Relaxed surfaces of MgInF5 (C2/c)

Miller indices refer to the conventional cell with roughly a = 8.8 Å, b = 6.5 Å, c = 7.4 Å, beta = 114.7°. A slab's termination, or an adsorbate's site, needn't be the most stable one. Unless it was free, the lattice is the bulk crystal's, which may come from another functional.

A (10-2) slab (40 F, 8 In and 8 Mg atoms), relaxed in r2SCAN with the first 28 atoms held:
56
Lattice="6.3787 0 0 0 15.7732 0 0 0 20.4737" pbc="T T F"
F 1.21 3.799 8.988
F 5.168 11.686 8.988
Mg 3.189 3.929 9.328
F 2.932 5.864 9.263
F 0.692 7.873 9.328
In 2.853 7.873 9.328
Mg 3.189 11.816 9.328
F 3.447 13.751 9.263
In 3.526 15.759 9.328
F 5.687 15.759 9.328
F 3.447 1.995 9.393
F 2.932 9.881 9.393
F 5.168 4.059 9.667
F 1.21 11.946 9.667
F 4.4 7.729 10.807
F 1.979 15.615 10.807
F 0.258 1.907 11.081
In 0.337 3.915 11.146
F 2.498 3.915 11.146
Mg 0 7.859 11.146
F 6.121 9.793 11.081
F 3.881 11.802 11.146
In 6.042 11.802 11.146
Mg 0 15.745 11.146
F 0.258 5.924 11.211
F 6.121 13.811 11.211
F 4.4 0.102 11.485
F 1.979 7.989 11.485
F 6.344 2.033 7.06
F 6.339 5.815 7.108
F 0.034 9.919 7.06
F 0.039 13.702 7.108
F 4.387 0.001 7.329
F 1.992 7.887 7.329
F 3.94 3.924 7.446
F 2.439 11.81 7.446
Mg 0.072 7.875 7.518
Mg 6.307 15.761 7.518
In 5.946 3.914 7.69
In 0.432 11.801 7.69
F 1.732 0.015 8.141
F 4.647 7.902 8.141
F 4.921 3.886 12.332
F 1.457 11.773 12.332
In 3.622 7.874 12.784
In 2.757 15.76 12.784
Mg 3.117 3.913 12.955
F 5.629 7.864 13.028
Mg 3.261 11.8 12.955
F 0.75 15.751 13.028
F 1.197 3.9 13.144
F 5.181 11.787 13.144
F 3.155 1.869 13.413
F 3.229 5.973 13.366
F 3.224 9.755 13.413
F 3.15 13.86 13.366

A (10-2) slab (40 F, 8 In and 8 Mg atoms), relaxed in r2SCAN with the first 28 atoms held:
56
Lattice="6.3787 0 0 0 15.7732 0 0 0 20.4737" pbc="T T F"
F 6.344 2.033 5.81
F 0.034 9.919 5.81
F 6.339 5.815 5.858
F 0.039 13.702 5.858
F 4.387 0.001 6.079
F 1.992 7.887 6.079
F 3.94 3.924 6.196
F 2.439 11.81 6.196
Mg 0.072 7.875 6.268
Mg 6.307 15.761 6.268
In 5.946 3.914 6.44
In 0.432 11.801 6.44
F 1.732 0.015 6.891
F 4.647 7.902 6.891
F 1.21 3.799 7.738
F 5.168 11.686 7.738
F 2.932 5.864 8.013
F 3.447 13.751 8.013
F 3.447 1.995 8.143
Mg 3.189 3.929 8.078
F 0.692 7.873 8.078
In 2.853 7.873 8.078
F 2.932 9.881 8.143
Mg 3.189 11.816 8.078
In 3.526 15.759 8.078
F 5.687 15.759 8.078
F 5.168 4.059 8.417
F 1.21 11.946 8.417
F 4.414 7.686 9.606
F 1.965 15.572 9.606
F 0.256 1.915 9.888
F 2.465 3.918 9.9
Mg 0.026 7.874 9.949
F 6.123 9.802 9.888
F 3.914 11.805 9.9
Mg 6.352 15.761 9.949
F 0.255 5.95 9.958
F 6.124 13.836 9.958
In 0.256 3.932 10.116
In 6.123 11.818 10.116
F 4.387 0.143 10.307
F 1.992 8.029 10.307
F 4.883 3.901 11.237
F 1.495 11.788 11.237
In 2.732 0.006 11.561
In 3.647 7.892 11.561
Mg 3.063 3.945 11.73
Mg 3.316 11.832 11.73
F 5.653 7.868 11.833
F 0.726 15.755 11.833
F 1.173 3.964 12.019
F 5.205 11.85 12.019
F 3.214 5.995 12.144
F 3.165 13.881 12.144
F 3.083 1.905 12.184
F 3.296 9.792 12.184

A (10-2) slab with CO added as an adsorbate (1 C, 40 F, 8 In, 8 Mg and 1 O atoms), relaxed in r2SCAN with the first 28 atoms held:
58
Lattice="6.3787 0 0 0 15.7732 0 0 0 20.4737" pbc="T T F"
F 6.344 2.033 5.81
F 0.034 9.919 5.81
F 6.339 5.815 5.858
F 0.039 13.702 5.858
F 4.387 0.001 6.079
F 1.992 7.887 6.079
F 3.94 3.924 6.196
F 2.439 11.81 6.196
Mg 0.072 7.875 6.268
Mg 6.307 15.761 6.268
In 5.946 3.914 6.44
In 0.432 11.801 6.44
F 1.732 0.015 6.891
F 4.647 7.902 6.891
F 1.21 3.799 7.738
F 5.168 11.686 7.738
F 2.932 5.864 8.013
F 3.447 13.751 8.013
F 3.447 1.995 8.143
Mg 3.189 3.929 8.078
F 0.692 7.873 8.078
In 2.853 7.873 8.078
F 2.932 9.881 8.143
Mg 3.189 11.816 8.078
In 3.526 15.759 8.078
F 5.687 15.759 8.078
F 5.168 4.059 8.417
F 1.21 11.946 8.417
F 4.408 7.658 9.606
F 2.008 15.601 9.644
F 0.241 1.921 9.903
F 2.449 3.938 9.891
F 0.26 5.957 9.943
Mg 0.023 7.875 9.944
F 6.064 9.79 9.865
F 3.907 11.792 9.89
Mg 0.016 15.76 9.949
F 6.175 13.83 9.982
In 0.245 3.941 10.115
In 6.109 11.807 10.108
F 4.432 0.12 10.329
F 1.99 8.047 10.31
F 4.871 3.934 11.235
F 1.467 11.643 11.225
In 3.649 7.887 11.557
In 2.799 15.771 11.618
Mg 3.042 3.975 11.714
Mg 3.286 11.785 11.708
F 5.655 7.864 11.83
F 0.773 15.761 11.862
F 1.15 4.018 12.02
F 5.182 11.865 12.014
F 3.027 1.984 12.122
F 3.05 13.768 12.069
F 3.203 6.004 12.165
F 3.311 9.775 12.214
C 4.444 15.705 13.493
O 5.18 15.647 14.334
